Relaxed structures: F-43m AgI(110) on P63/mmc BN(0001)

2 cells of AgI(110) on 11 of BN(0001), with [001] along [5-4-10]; the film is strained by +3.0% and −3.4% in the plane and −0.1% along its normal. The learned potential PET-MAD placed the film on the substrate, for up to three pairs of terminations. DFT then relaxed up to 6 Å on each side of the interface, with the rest of the substrate held and the rest of the film rigid, and the same atoms of each slab alone.

The interface (16 Ag, 66 B, 16 I and 66 N atoms), relaxed in r2SCAN+rVV10:
164
Lattice="-1.2511 6.5011 0 -8.758 -2.1671 0 0 0 50.4" pbc="T T F"
N -7.49 -1.444 7.033
B -8.741 -0.722 7.034
B -6.239 -0.722 7.034
B -3.737 -0.722 7.034
N -8.742 0.723 7.033
N -6.239 0.723 7.033
N -3.737 0.723 7.033
N -1.235 0.723 7.033
B -7.49 1.445 7.034
B -4.988 1.445 7.034
B -2.486 1.445 7.034
N -7.49 2.89 7.033
N -4.988 2.89 7.033
N -2.486 2.89 7.033
B -8.741 3.612 7.034
B -6.239 3.612 7.034
B -3.737 3.612 7.034
B -1.234 3.612 7.034
N -6.239 5.057 7.033
N -3.737 5.057 7.033
N -1.235 5.057 7.033
B -2.486 5.779 7.034
B -7.516 -1.454 10.357
N -8.768 -0.731 10.357
N -6.265 -0.731 10.357
N -3.763 -0.732 10.357
B -8.768 0.713 10.357
B -6.265 0.713 10.357
B -3.763 0.713 10.357
B -1.261 0.713 10.357
N -7.517 1.436 10.357
N -5.014 1.436 10.357
N -2.512 1.436 10.357
B -7.516 2.88 10.357
B -5.014 2.88 10.357
B -2.512 2.88 10.357
N -8.768 3.603 10.357
N -6.266 3.603 10.357
N -3.763 3.603 10.357
N -1.261 3.603 10.357
B -6.265 5.047 10.357
B -3.763 5.047 10.357
B -1.261 5.047 10.357
N -2.512 5.77 10.357
N -7.507 -1.445 13.725
B -8.758 -0.722 13.725
B -6.256 -0.722 13.725
B -3.753 -0.722 13.725
N -8.758 0.722 13.725
N -6.256 0.722 13.725
N -3.753 0.722 13.725
N -1.251 0.722 13.725
B -7.507 1.445 13.725
B -5.005 1.445 13.725
B -2.502 1.445 13.725
N -7.507 2.889 13.725
N -5.005 2.889 13.725
N -2.502 2.889 13.725
B -8.758 3.612 13.725
B -6.256 3.612 13.725
B -3.753 3.612 13.725
B -1.251 3.612 13.725
N -6.256 5.056 13.725
N -3.753 5.056 13.725
N -1.251 5.056 13.725
B -2.502 5.779 13.725
B -7.507 -1.445 16.961
N -8.758 -0.722 16.961
N -6.256 -0.722 16.961
N -3.753 -0.722 16.961
B -8.758 0.722 16.961
B -6.256 0.722 16.961
B -3.753 0.722 16.961
B -1.251 0.722 16.961
N -7.507 1.445 16.961
N -5.005 1.445 16.961
N -2.502 1.445 16.961
B -7.507 2.889 16.961
B -5.005 2.889 16.961
B -2.502 2.889 16.961
N -8.758 3.612 16.961
N -6.256 3.612 16.961
N -3.753 3.612 16.961
N -1.251 3.612 16.961
B -6.256 5.056 16.961
B -3.753 5.056 16.961
B -1.251 5.056 16.961
N -2.502 5.779 16.961
N -7.513 -1.445 20.307
B -8.764 -0.723 20.306
B -6.262 -0.723 20.306
B -3.759 -0.723 20.307
N -8.764 0.722 20.306
N -6.262 0.722 20.306
N -3.759 0.722 20.307
N -1.257 0.722 20.307
B -7.513 1.444 20.305
B -5.011 1.444 20.306
B -2.508 1.444 20.306
N -7.513 2.889 20.306
N -5.011 2.889 20.306
N -2.508 2.889 20.306
B -8.764 3.611 20.306
B -6.262 3.611 20.306
B -3.759 3.611 20.306
B -1.257 3.611 20.306
N -6.262 5.056 20.308
N -3.759 5.056 20.308
N -1.257 5.056 20.306
B -2.508 5.778 20.306
B -7.534 -1.448 23.644
N -8.785 -0.725 23.642
N -6.283 -0.725 23.647
B -8.785 0.719 23.613
B -6.282 0.719 23.627
B -3.78 0.719 23.639
B -1.278 0.719 23.642
N -7.534 1.442 23.614
N -5.031 1.442 23.627
N -2.529 1.442 23.635
B -7.534 2.887 23.621
B -5.031 2.886 23.626
B -2.529 2.887 23.615
N -8.785 3.609 23.639
N -6.282 3.609 23.625
N -3.78 3.608 23.632
N -1.278 3.609 23.594
B -6.283 5.053 23.642
B -3.78 5.053 23.643
B -1.278 5.053 23.624
N -2.529 5.776 23.646
N -3.78 -0.725 23.654
I -6.485 2.093 27.082
I -2.015 3.212 27.078
Ag -4.042 1.797 28.309
Ag -8.437 0.743 28.567
Ag -6.07 3.717 29.281
Ag -1.756 4.838 29.305
I -7.513 -1.681 29.549
I -3.17 -0.554 29.512
Ag -7.95 0.05 31.731
Ag -3.571 1.134 31.731
I -6.167 2.229 31.731
I -1.788 3.313 31.731
I -7.731 -1.563 34.031
I -3.352 -0.479 34.031
Ag -6.386 3.843 34.031
Ag -2.007 4.926 34.031
Ag -7.95 0.05 36.331
Ag -3.571 1.134 36.331
I -6.167 2.229 36.331
I -1.788 3.313 36.331
I -7.731 -1.563 38.631
I -3.352 -0.479 38.631
Ag -6.386 3.843 38.631
Ag -2.007 4.926 38.631
I -6.079 2.086 40.824
I -1.7 3.17 40.824
Ag -7.794 -0.119 41.116
Ag -3.415 0.964 41.116
Ag -6.948 4.476 41.978
Ag -2.569 5.559 41.978
I -8.081 -1.727 43.367
I -3.702 -0.644 43.367

The strained slab of F-43m AgI(110) alone (16 Ag and 16 I atoms), relaxed in r2SCAN+rVV10:
32
Lattice="-1.2511 6.5011 0 -8.758 -2.1671 0 0 0 30.24" pbc="T T F"
I -6.57 2.068 6.935
I -2.219 3.142 6.953
Ag -8.561 0.61 8.248
Ag -4.196 1.687 8.311
Ag -6.204 3.66 9.189
Ag -1.806 4.748 9.184
I -7.623 -1.712 9.477
I -3.238 -0.642 9.49
Ag -7.979 0.03 11.668
Ag -3.6 1.114 11.668
I -6.196 2.209 11.669
I -1.817 3.293 11.669
I -7.76 -1.583 13.969
I -3.381 -0.5 13.969
Ag -6.415 3.823 13.968
Ag -2.036 4.906 13.968
Ag -7.979 0.03 16.268
Ag -3.6 1.114 16.268
I -6.196 2.209 16.268
I -1.817 3.293 16.268
I -7.76 -1.583 18.568
I -3.381 -0.5 18.568
Ag -6.415 3.823 18.568
Ag -2.036 4.906 18.568
I -6.108 2.066 20.761
I -1.729 3.15 20.761
Ag -7.823 -0.139 21.054
Ag -3.444 0.944 21.054
Ag -6.977 4.456 21.916
Ag -2.598 5.539 21.916
I -8.11 -1.747 23.305
I -3.731 -0.664 23.305
